Relaxed surfaces of TiP2O7 (P63/m)

Miller indices refer to the conventional cell with roughly a = 4.9 Å, c = 12.4 Å. A slab's termination, or an adsorbate's site, needn't be the most stable one. Unless it was free, the lattice is the bulk crystal's, which may come from another functional.

A (10-10) slab (42 O, 12 P and 6 Ti atoms), relaxed in r2SCAN with the first 30 atoms held:
60
Lattice="5.0451 0 0 0 12.4297 0 0 0 29.1312" pbc="T T F"
P 0 1.542 11.653
O 0 3.107 11.653
P 0 4.673 11.653
O 2.949 7.334 11.719
O 2.949 11.31 11.719
O 4.618 1.12 13.043
O 4.618 5.095 13.043
P 2.523 7.757 13.109
O 2.523 9.322 13.109
P 2.523 10.888 13.109
O 1.105 7.334 13.435
O 1.105 11.31 13.435
O 3.513 7.334 14.174
O 3.513 11.31 14.174
Ti 0 0 14.566
Ti 0 6.215 14.566
O 1.532 1.12 14.957
O 1.532 5.095 14.957
O 3.94 1.12 15.697
O 3.94 5.095 15.697
P 2.523 1.542 16.022
O 2.523 3.107 16.022
P 2.523 4.673 16.022
O 0.427 7.334 16.088
O 0.427 11.31 16.088
O 2.096 1.12 17.412
O 2.096 5.095 17.412
P 0 7.757 17.478
O 0 9.322 17.478
P 0 10.888 17.478
O 0.3 7.702 7.188
O 0.3 10.943 7.188
P 0.024 7.829 8.602
P 0.024 10.815 8.602
O 3.683 7.27 9.092
O 3.683 11.375 9.092
O 0.01 9.322 9.22
O 1.054 7.116 9.562
O 1.054 11.528 9.562
Ti 2.579 6.339 10.216
Ti 2.579 12.305 10.216
O 4.004 1.151 10.61
O 4.004 5.064 10.61
O 1.401 1.12 11.271
O 1.401 5.094 11.271
O 3.644 7.335 17.861
O 3.644 11.309 17.861
O 1.041 7.366 18.521
O 1.041 11.279 18.521
Ti 2.467 0.124 18.915
Ti 2.467 6.09 18.915
O 3.992 0.901 19.569
O 3.992 5.314 19.569
O 5.035 3.107 19.912
O 1.362 1.055 20.039
O 1.362 5.16 20.039
P 5.022 1.614 20.529
P 5.022 4.6 20.529
O 4.745 1.487 21.943
O 4.745 4.728 21.943

A (11-20) slab (70 O, 20 P and 10 Ti atoms), relaxed in r2SCAN with the first 32 atoms held:
100
Lattice="8.7384 0 0 0 12.4297 0 0 0 27.6246" pbc="T T F"
O 7.216 7.334 11.717
O 7.216 11.31 11.717
O 4.761 7.334 12.28
O 4.761 11.31 12.28
O 1.131 7.334 12.395
O 1.131 11.31 12.395
O 3.238 1.12 12.707
O 3.238 5.095 12.707
O 8.347 1.12 12.822
O 8.347 5.095 12.822
O 5.892 1.12 13.386
O 5.892 5.095 13.386
Ti 4.369 0 13.812
P 7.282 1.542 13.812
O 7.282 3.107 13.812
P 7.282 4.673 13.812
Ti 4.369 6.215 13.812
P 1.456 7.757 13.812
O 1.456 9.322 13.812
P 1.456 10.888 13.812
O 2.846 7.334 14.239
O 2.846 11.31 14.239
O 0.392 7.334 14.803
O 0.392 11.31 14.803
O 5.5 7.334 14.918
O 5.5 11.31 14.918
O 7.607 1.12 15.229
O 7.607 5.095 15.229
O 3.977 1.12 15.345
O 3.977 5.095 15.345
O 1.523 1.12 15.908
O 1.523 5.095 15.908
O 0.731 7.807 7.318
O 0.731 10.837 7.318
O 8.17 1.564 7.665
O 8.17 4.651 7.665
O 5.75 0.966 8.293
O 5.75 5.249 8.293
O 2.932 7.159 8.469
O 2.932 11.486 8.469
P 1.473 7.841 8.56
P 1.473 10.803 8.56
P 7.163 1.627 8.704
P 7.163 4.588 8.704
Ti 4.448 6.307 8.997
Ti 4.448 12.337 8.997
O 6.669 3.107 9.132
O 1.877 9.322 9.096
O 0.793 7.188 9.804
O 0.793 11.457 9.804
O 5.452 7.553 9.891
O 5.452 11.091 9.891
O 7.529 0.977 10.08
O 7.529 5.237 10.08
O 3.834 0.968 10.313
O 3.834 5.247 10.313
O 1.432 1.41 10.945
O 1.432 4.805 10.945
Ti 0.011 0.029 11.194
O 3.258 3.107 11.232
Ti 0.011 6.186 11.194
P 2.858 1.592 11.334
P 2.858 4.623 11.334
P 5.851 7.793 11.36
P 5.851 10.851 11.36
O 5.873 9.322 11.521
O 2.866 3.107 16.103
P 2.888 1.579 16.264
P 2.888 4.636 16.264
P 5.88 7.807 16.29
P 5.88 10.838 16.29
Ti 8.727 6.244 16.43
O 5.48 9.322 16.393
Ti 8.727 12.4 16.43
O 7.306 7.625 16.679
O 7.306 11.02 16.679
O 4.904 7.183 17.311
O 4.904 11.462 17.311
O 1.209 7.192 17.544
O 1.209 11.452 17.544
O 3.286 1.339 17.734
O 3.286 4.876 17.734
O 7.945 0.973 17.821
O 7.945 5.242 17.821
O 6.862 3.107 18.529
O 2.07 9.322 18.493
Ti 4.291 0.092 18.628
Ti 4.291 6.123 18.628
P 1.575 7.841 18.921
P 1.575 10.803 18.921
P 7.265 1.626 19.065
P 7.265 4.589 19.065
O 5.806 0.944 19.156
O 5.806 5.271 19.156
O 2.989 7.181 19.332
O 2.989 11.464 19.332
O 0.569 7.779 19.96
O 0.569 10.866 19.96
O 8.008 1.592 20.306
O 8.008 4.622 20.306

A (12-30) slab (98 O, 28 P and 14 Ti atoms), relaxed in r2SCAN with the first 60 atoms held:
140
Lattice="12.4297 0 0 0 13.3482 0 0 0 28.6156" pbc="T T F"
P 7.757 8.581 12.106
O 9.322 8.581 12.106
P 10.888 8.581 12.106
O 7.334 0.052 12.304
O 11.31 0.052 12.304
O 1.12 1.628 12.436
O 5.095 1.628 12.436
O 1.12 4.145 12.525
O 5.095 4.145 12.525
Ti 0 5.721 12.656
Ti 6.215 5.721 12.656
O 7.334 7.297 12.788
O 11.31 7.297 12.788
O 7.334 9.814 12.877
O 11.31 9.814 12.877
O 1.12 11.39 13.009
O 5.095 11.39 13.009
P 1.542 2.86 13.207
O 3.107 2.86 13.207
P 4.673 2.86 13.207
P 7.757 0 13.757
O 9.322 0 13.757
P 10.888 0 13.757
O 7.334 4.819 13.956
O 11.31 4.819 13.956
O 1.12 6.395 14.087
O 5.095 6.395 14.087
O 1.12 8.912 14.177
O 5.095 8.912 14.177
Ti 0 10.488 14.308
Ti 6.215 10.488 14.308
O 7.334 12.064 14.439
O 11.31 12.064 14.439
O 7.334 1.233 14.529
O 11.31 1.233 14.529
O 1.12 2.809 14.66
O 5.095 2.809 14.66
P 1.542 7.628 14.858
O 3.107 7.628 14.858
P 4.673 7.628 14.858
P 7.757 4.767 15.409
O 9.322 4.767 15.409
P 10.888 4.767 15.409
O 7.334 9.586 15.607
O 11.31 9.586 15.607
O 1.12 11.162 15.738
O 5.095 11.162 15.738
O 1.12 0.331 15.828
O 5.095 0.331 15.828
Ti 0 1.907 15.959
Ti 6.215 1.907 15.959
O 7.334 3.483 16.091
O 11.31 3.483 16.091
O 7.334 6 16.18
O 11.31 6 16.18
O 1.12 7.576 16.311
O 5.095 7.576 16.311
P 1.542 12.395 16.51
O 3.107 12.395 16.51
P 4.673 12.395 16.51
O 7.747 12.832 7.211
O 10.898 12.832 7.211
P 7.826 12.356 8.574
P 10.818 12.356 8.574
O 7.177 10.9 8.782
O 11.468 10.9 8.782
O 7.775 4.132 8.94
O 10.869 4.132 8.94
O 1.535 5.583 9.083
O 4.68 5.583 9.083
O 1.006 8.097 9.149
O 5.209 8.097 9.149
O 9.322 12.118 9.172
Ti 6.234 9.524 9.538
Ti 12.41 9.524 9.538
O 7.149 13.253 9.669
O 11.496 13.253 9.669
P 1.627 6.778 9.897
P 4.588 6.778 9.897
O 3.107 7.356 10.171
P 7.85 3.866 10.361
P 10.794 3.866 10.361
O 7.436 8.681 10.619
O 11.208 8.681 10.619
O 0.994 10.414 10.735
O 5.221 10.414 10.735
O 7.096 2.502 10.786
O 11.548 2.502 10.786
O 9.322 3.529 10.941
Ti 6.319 0.913 11.026
Ti 12.325 0.913 11.026
O 1.406 12.889 10.954
O 4.809 12.889 10.954
O 7.324 4.944 11.33
O 11.321 4.944 11.33
O 1.006 6.755 11.315
O 5.209 6.755 11.315
O 3.107 11.151 11.582
P 1.593 11.552 11.585
P 4.622 11.552 11.585
P 7.808 9.424 17.031
P 10.837 9.424 17.031
O 9.322 9.825 17.034
O 7.22 0.873 17.301
O 11.424 0.873 17.301
O 1.109 2.683 17.285
O 5.106 2.683 17.285
Ti 0.105 6.715 17.589
Ti 6.11 6.715 17.589
O 3.107 4.098 17.675
O 7.621 8.087 17.662
O 11.024 8.087 17.662
O 0.881 5.126 17.83
O 5.333 5.126 17.83
O 7.208 10.562 17.88
O 11.436 10.562 17.88
O 1.221 12.295 17.997
O 4.994 12.295 17.997
P 1.635 3.762 18.255
P 4.58 3.762 18.255
O 9.322 0.271 18.444
P 7.842 0.849 18.719
P 10.803 0.849 18.719
O 0.934 7.723 18.946
O 5.281 7.723 18.946
Ti 0.019 11.452 19.078
Ti 6.195 11.452 19.078
O 3.107 8.857 19.443
O 7.75 2.044 19.533
O 10.894 2.044 19.533
O 7.22 12.879 19.466
O 11.424 12.879 19.466
O 1.56 3.495 19.676
O 4.655 3.495 19.676
O 0.962 10.076 19.833
O 5.253 10.076 19.833
P 1.612 8.619 20.041
P 4.603 8.619 20.041
O 1.532 8.144 21.404
O 4.683 8.144 21.404

A (21-30) slab (98 O, 28 P and 14 Ti atoms), relaxed in r2SCAN with the first 60 atoms held:
140
Lattice="12.4297 0 0 0 13.3482 0 0 0 28.0568" pbc="T T F"
O 7.334 7.261 11.597
O 11.31 7.261 11.597
O 1.12 2.399 11.67
O 5.095 2.399 11.67
P 1.542 0.953 11.827
O 3.107 0.953 11.827
P 4.673 0.953 11.827
O 1.12 8.676 12.304
O 5.095 8.676 12.304
Ti 0 3.814 12.377
Ti 6.215 3.814 12.377
O 7.334 12.3 12.45
O 11.31 12.3 12.45
P 7.757 6.674 12.927
O 9.322 6.674 12.927
P 10.888 6.674 12.927
O 7.334 5.229 13.084
O 11.31 5.229 13.084
O 1.12 0.366 13.157
O 5.095 0.366 13.157
O 7.334 2.494 13.249
O 11.31 2.494 13.249
O 1.12 10.98 13.322
O 5.095 10.98 13.322
P 1.542 9.534 13.478
O 3.107 9.534 13.478
P 4.673 9.534 13.478
O 1.12 3.909 13.956
O 5.095 3.909 13.956
Ti 0 12.395 14.028
Ti 6.215 12.395 14.028
O 7.334 7.532 14.101
O 11.31 7.532 14.101
P 7.757 1.907 14.579
O 9.322 1.907 14.579
P 10.888 1.907 14.579
O 7.334 0.461 14.735
O 11.31 0.461 14.735
O 1.12 8.947 14.808
O 5.095 8.947 14.808
O 7.334 11.075 14.9
O 11.31 11.075 14.9
O 1.12 6.213 14.973
O 5.095 6.213 14.973
P 1.542 4.767 15.129
O 3.107 4.767 15.129
P 4.673 4.767 15.129
O 1.12 12.49 15.607
O 5.095 12.49 15.607
Ti 0 7.628 15.68
Ti 6.215 7.628 15.68
O 7.334 2.765 15.753
O 11.31 2.765 15.753
P 7.757 10.488 16.23
O 9.322 10.488 16.23
P 10.888 10.488 16.23
O 7.334 9.042 16.387
O 11.31 9.042 16.387
O 1.12 4.18 16.459
O 5.095 4.18 16.459
O 1.524 9.831 7.128
O 4.691 9.831 7.128
O 7.795 3.69 8.299
O 10.85 3.69 8.299
P 1.612 10.528 8.393
P 4.602 10.528 8.393
O 0.957 11.993 8.368
O 5.258 11.993 8.368
O 3.107 10.855 8.94
O 1.511 4.759 8.994
O 4.703 4.759 8.994
O 7.068 1.438 9.276
O 11.577 1.438 9.276
Ti 6.291 13.175 9.318
Ti 12.354 13.175 9.318
P 7.849 2.872 9.492
P 10.795 2.872 9.492
O 0.944 9.815 9.628
O 5.271 9.815 9.628
O 9.322 2.289 9.866
O 1.018 7.086 9.993
O 5.197 7.086 9.993
O 7.598 12.067 9.996
O 11.047 12.067 9.996
P 1.627 5.616 10.155
P 4.588 5.616 10.155
O 3.107 6.026 10.613
O 1.139 0.026 10.677
O 5.076 0.026 10.677
Ti 0.179 8.48 10.742
Ti 6.036 8.48 10.742
O 7.324 3.435 10.821
O 11.321 3.435 10.821
O 7.266 9.964 11.359
O 11.379 9.964 11.359
P 7.791 11.358 11.354
P 10.854 11.358 11.354
O 1.022 5.108 11.49
O 5.193 5.108 11.49
O 9.322 11.218 11.561
O 3.107 0.223 16.496
O 7.236 6.333 16.567
O 11.408 6.333 16.567
P 1.576 0.083 16.702
P 4.639 0.083 16.702
O 1.051 1.477 16.698
O 5.164 1.477 16.698
O 1.109 8.007 17.236
O 5.106 8.007 17.236
Ti 6.393 2.961 17.315
Ti 12.251 2.961 17.315
O 9.322 5.415 17.444
O 7.353 11.415 17.38
O 11.291 11.415 17.38
P 7.842 5.825 17.902
P 10.803 5.825 17.902
O 7.233 4.356 18.064
O 11.412 4.356 18.064
O 1.383 12.722 18.061
O 4.832 12.722 18.061
O 3.107 9.152 18.19
O 7.159 1.627 18.428
O 11.485 1.627 18.428
P 1.634 8.569 18.565
P 4.58 8.569 18.565
Ti 0.076 11.615 18.739
Ti 6.139 11.615 18.739
O 0.853 10.003 18.781
O 5.362 10.003 18.781
O 9.322 0.586 19.117
O 7.726 6.682 19.063
O 10.918 6.682 19.063
P 7.827 0.914 19.664
P 10.817 0.914 19.664
O 7.171 12.796 19.689
O 11.473 12.796 19.689
O 1.58 7.752 19.757
O 4.635 7.752 19.757
O 7.738 1.61 20.929
O 10.906 1.61 20.929

A (21-30) slab (98 O, 28 P and 14 Ti atoms), relaxed in r2SCAN with the first 46 atoms held:
140
Lattice="12.4297 0 0 0 13.3482 0 0 0 26.1678" pbc="T T F"
O 1.12 3.909 11.36
O 5.095 3.909 11.36
Ti 0 12.395 11.432
Ti 6.215 12.395 11.432
O 7.334 7.532 11.505
O 11.31 7.532 11.505
P 7.757 1.907 11.983
O 9.322 1.907 11.983
P 10.888 1.907 11.983
O 7.334 0.461 12.139
O 11.31 0.461 12.139
O 1.12 8.947 12.212
O 5.095 8.947 12.212
O 7.334 11.075 12.304
O 11.31 11.075 12.304
O 1.12 6.213 12.377
O 5.095 6.213 12.377
P 1.542 4.767 12.533
O 3.107 4.767 12.533
P 4.673 4.767 12.533
O 1.12 12.49 13.011
O 5.095 12.49 13.011
Ti 0 7.628 13.084
Ti 6.215 7.628 13.084
O 7.334 2.765 13.157
O 11.31 2.765 13.157
P 7.757 10.488 13.634
O 9.322 10.488 13.634
P 10.888 10.488 13.634
O 7.334 9.042 13.791
O 11.31 9.042 13.791
O 1.12 4.18 13.864
O 5.095 4.18 13.864
O 1.12 1.446 14.028
O 5.095 1.446 14.028
O 7.334 6.308 13.956
O 11.31 6.308 13.956
P 1.542 0 14.185
O 3.107 0 14.185
P 4.673 0 14.185
Ti 0 2.86 14.735
Ti 6.215 2.86 14.735
O 1.12 7.723 14.663
O 5.095 7.723 14.663
O 7.334 11.346 14.808
O 11.31 11.346 14.808
O 7.807 12.37 7.405
O 10.837 12.37 7.405
O 3.107 5.622 7.546
O 1.077 7.115 7.605
O 5.138 7.115 7.605
O 0.656 4.607 7.769
O 5.558 4.607 7.769
O 1.52 0.106 7.988
O 4.695 0.106 7.988
O 7.123 9.993 8.046
O 11.521 9.993 8.046
P 1.601 5.742 8.152
P 4.614 5.742 8.152
Ti 6.304 8.448 8.365
Ti 12.34 8.448 8.365
P 7.84 11.418 8.495
P 10.805 11.418 8.495
O 9.322 10.855 8.875
O 1.162 2.381 9.123
O 5.053 2.381 9.123
O 7.675 7.44 9.052
O 10.97 7.44 9.052
P 1.634 0.871 9.213
P 4.581 0.871 9.213
Ti 0.309 3.848 9.715
Ti 5.906 3.848 9.715
O 1.648 5.622 9.655
O 4.567 5.622 9.655
O 3.107 1.079 9.801
O 0.935 8.849 9.76
O 5.279 8.849 9.76
O 7.204 11.766 9.846
O 11.44 11.766 9.846
O 7.225 5.272 10.224
O 11.419 5.272 10.224
P 7.798 6.637 10.376
P 10.846 6.637 10.376
O 0.911 0.327 10.472
O 5.304 0.327 10.472
O 9.322 6.417 10.623
O 7.296 2.564 10.671
O 11.349 2.564 10.671
O 3.107 9.158 10.735
P 1.606 9.594 10.948
P 4.609 9.594 10.948
O 1.456 11.062 10.859
O 4.759 11.062 10.859
P 7.821 5.661 15.22
P 10.823 5.661 15.22
O 7.67 4.193 15.309
O 10.974 4.193 15.309
O 9.322 6.097 15.432
O 3.107 8.838 15.545
O 1.081 12.691 15.497
O 5.134 12.691 15.497
O 7.125 1.58 15.696
O 11.519 1.58 15.696
P 1.584 8.618 15.792
P 4.631 8.618 15.792
O 1.011 9.983 15.944
O 5.204 9.983 15.944
O 0.989 3.489 16.322
O 5.225 3.489 16.322
O 9.322 0.828 16.367
O 7.15 6.406 16.407
O 11.494 6.406 16.407
O 7.863 9.633 16.512
O 10.782 9.633 16.512
Ti 6.523 11.407 16.453
Ti 12.121 11.407 16.453
P 7.849 1.036 16.954
P 10.796 1.036 16.954
O 7.377 12.874 17.044
O 11.268 12.874 17.044
O 1.46 7.815 17.116
O 4.755 7.815 17.116
O 3.107 4.4 17.292
P 1.625 3.837 17.673
P 4.59 3.837 17.673
Ti 0.09 6.807 17.803
Ti 6.125 6.807 17.803
P 7.816 9.513 18.016
P 10.829 9.513 18.016
O 0.908 5.262 18.122
O 5.307 5.262 18.122
O 7.735 1.801 18.18
O 10.909 1.801 18.18
O 6.871 10.648 18.399
O 11.773 10.648 18.399
O 7.292 8.14 18.563
O 11.353 8.14 18.563
O 9.322 9.633 18.622
O 1.592 2.885 18.763
O 4.622 2.885 18.763

A (0001) slab (28 O, 8 P and 4 Ti atoms), relaxed in r2SCAN with the first 18 atoms held:
40
Lattice="5.0451 0 0 0 8.7384 0 0 0 27.1297" pbc="T T F"
O 3.513 0.392 11.577
O 1.105 1.131 11.577
O 2.949 2.846 11.577
O 0.99 4.761 11.577
O 3.628 5.5 11.577
O 0.427 7.216 11.577
P 2.523 1.456 12
P 0 5.826 12
O 2.523 1.456 13.565
O 0 5.826 13.565
P 2.523 1.456 15.13
P 0 5.826 15.13
O 3.513 0.392 15.553
O 1.105 1.131 15.553
O 2.949 2.846 15.553
O 0.99 4.761 15.553
O 3.628 5.5 15.553
O 0.427 7.216 15.553
O 2.503 7.218 7.266
P 2.504 7.29 8.716
O 4.541 1.527 9.205
P 0.017 2.898 9.28
O 1.469 3.164 9.27
O 4.127 4.042 9.292
O 2.136 5.885 9.406
O 3.888 7.621 9.377
O 1.499 8.293 9.363
Ti 5.04 8.621 10.402
Ti 2.507 4.492 10.472
Ti 5.029 0.122 16.658
Ti 2.518 4.252 16.728
O 4.658 1.516 17.723
O 1.366 3.252 17.753
O 4.022 3.924 17.767
P 2.539 7.267 17.85
O 1.604 8.412 17.838
O 2.018 5.896 17.925
O 3.992 7.534 17.86
P 5.027 2.921 18.413
O 5.026 2.849 19.864

A (10-10) slab (70 O, 20 P and 10 Ti atoms), relaxed in r2SCAN with the first 38 atoms held:
100
Lattice="5.0451 0 0 0 12.4297 0 0 0 37.8697" pbc="T T F"
O 1.532 1.12 14.957
O 1.532 5.095 14.957
O 3.94 1.12 15.697
O 3.94 5.095 15.697
P 2.523 1.542 16.022
O 2.523 3.107 16.022
P 2.523 4.673 16.022
O 0.427 7.334 16.088
O 0.427 11.31 16.088
O 2.096 1.12 17.412
O 2.096 5.095 17.412
P 0 7.757 17.478
O 0 9.322 17.478
P 0 10.888 17.478
O 3.628 7.334 17.804
O 3.628 11.31 17.804
O 0.99 7.334 18.543
O 0.99 11.31 18.543
Ti 2.523 0 18.935
Ti 2.523 6.215 18.935
O 4.055 1.12 19.327
O 4.055 5.095 19.327
O 1.417 1.12 20.066
O 1.417 5.095 20.066
P 0 1.542 20.391
O 0 3.107 20.391
P 0 4.673 20.391
O 2.949 7.334 20.458
O 2.949 11.31 20.458
O 4.618 1.12 21.781
O 4.618 5.095 21.781
P 2.523 7.757 21.848
O 2.523 9.322 21.848
P 2.523 10.888 21.848
O 1.105 7.334 22.173
O 1.105 11.31 22.173
O 3.513 7.334 22.912
O 3.513 11.31 22.912
O 0.272 7.653 7.172
O 0.272 10.992 7.172
P 0.032 7.83 8.586
P 0.032 10.815 8.586
O 3.675 7.363 9.123
O 3.675 11.282 9.123
O 0.11 9.322 9.176
O 1.049 7.11 9.553
O 1.049 11.535 9.553
Ti 2.587 6.488 10.297
Ti 2.587 12.157 10.297
O 4.028 1.014 10.631
O 4.028 5.2 10.631
O 1.453 1.101 11.228
O 1.453 5.114 11.228
O 0.001 3.107 11.444
P 0.044 1.537 11.578
P 0.044 4.678 11.578
O 2.865 7.652 11.744
O 2.865 10.993 11.744
O 4.736 1.203 13.029
O 4.736 5.012 13.029
P 2.454 7.798 13.206
P 2.454 10.847 13.206
O 1.028 7.355 13.422
O 1.028 11.29 13.422
O 2.522 9.322 13.565
O 3.443 7.168 14.147
O 3.443 11.477 14.147
Ti 5.037 0.057 14.55
Ti 5.037 6.157 14.55
Ti 0.008 6.272 23.32
Ti 0.008 12.372 23.32
O 1.602 0.953 23.723
O 1.602 5.262 23.723
O 2.523 3.107 24.304
O 4.017 1.14 24.447
O 4.017 5.075 24.447
P 2.591 1.583 24.664
P 2.591 4.632 24.664
O 0.31 7.418 24.841
O 0.31 11.227 24.841
O 2.181 1.437 26.126
O 2.181 4.778 26.126
P 5.001 7.751 26.292
P 5.001 10.893 26.292
O 5.044 9.322 26.426
O 3.592 7.315 26.641
O 3.592 11.329 26.641
O 1.017 7.229 27.239
O 1.017 11.415 27.239
Ti 2.458 0.273 27.573
Ti 2.458 5.942 27.573
O 3.996 0.895 28.317
O 3.996 5.32 28.317
O 1.37 1.148 28.746
O 4.935 3.107 28.694
O 1.37 5.067 28.746
P 5.013 1.615 29.283
P 5.013 4.6 29.283
O 4.774 1.438 30.697
O 4.774 4.777 30.697
